Relaxed structures from a DFT study of the (10-12)[1-210] symmetric tilt grain boundary in hcp Os

They can include metastable forms and reference structures, such as a clean host or a free molecule. Learned potentials proposed many of the starting structures, and made any amorphous part.

One form of the boundary (Os32), relaxed in r2SCAN:
{"group": "Pmma", "cell": {"a": 25.724, "b": 2.738, "c": 6.413}, "sites": [["Os", "2e", 0.25, 0, 0.1968], ["Os", "2e", 0.25, 0, 0.6073], ["Os", "4i", 0.0109, 0, 0.7056], ["Os", "4i", 0.1143, 0, 0.746], ["Os", "4i", 0.1351, 0, 0.1542], ["Os", "4j", 0.0521, 0.5, 0.023], ["Os", "4j", 0.0713, 0.5, 0.4315], ["Os", "4j", 0.173, 0.5, 0.4698], ["Os", "4j", 0.1982, 0.5, 0.8983]]}

The cleaved cell (Os32), relaxed in r2SCAN:
32
Lattice="2.738 0 0 0 6.4134 0 0 0 38.7237" pbc="T T F"
Os 2.735 0.476 6.979
Os 1.366 2.475 7.941
Os 1.366 5.16 8.397
Os 2.735 0.752 9.462
Os 2.735 3.388 10.025
Os 1.366 5.406 11.074
Os 1.366 1.628 11.601
Os 2.735 3.667 12.685
Os 2.735 6.283 13.193
Os 1.366 1.898 14.265
Os 1.366 4.533 14.803
Os 2.735 0.156 15.869
Os 2.735 2.779 16.366
Os 1.366 4.786 17.463
Os 1.366 0.998 18.009
Os 2.735 3.018 18.984
Os 2.735 5.771 19.627
Os 1.366 1.274 20.951
Os 1.366 3.905 20.961
Os 2.735 5.772 22.292
Os 2.735 3.024 22.943
Os 1.366 1.004 23.91
Os 1.366 4.797 24.452
Os 2.735 2.789 25.567
Os 2.735 0.173 26.036
Os 1.366 4.546 27.112
Os 1.366 1.903 27.668
Os 2.735 6.305 28.707
Os 2.735 3.671 29.261
Os 1.366 1.662 30.345
Os 1.366 5.402 30.785
Os 2.735 3.398 31.745

The cleaved cell (Os32, net moment 1 μB), relaxed in r2SCAN:
32
Lattice="2.738 0 0 0 6.4134 0 0 0 38.7237" pbc="T T F"
Os 1.366 2.55 7.19
Os 1.366 5.143 7.738
Os 2.735 0.809 8.584
Os 2.735 3.412 9.195
Os 1.366 5.417 10.302
Os 1.366 1.623 10.793
Os 2.735 3.655 11.853
Os 2.735 6.293 12.393
Os 1.366 1.908 13.464
Os 1.366 4.536 14.001
Os 2.735 0.156 15.071
Os 2.735 2.776 15.555
Os 1.366 4.785 16.66
Os 1.366 0.998 17.211
Os 2.735 3.017 18.179
Os 2.735 5.758 18.822
Os 1.366 1.256 20.155
Os 1.366 3.89 20.162
Os 2.735 5.755 21.487
Os 2.735 2.998 22.137
Os 1.366 0.972 23.122
Os 1.366 4.763 23.659
Os 2.735 2.76 24.75
Os 2.735 0.138 25.237
Os 1.366 4.512 26.325
Os 1.366 1.867 26.879
Os 2.735 6.254 27.919
Os 2.735 3.635 28.418
Os 1.366 1.622 29.537
Os 1.366 5.436 30.129
Os 2.735 3.353 30.98
Os 2.735 0.755 31.533
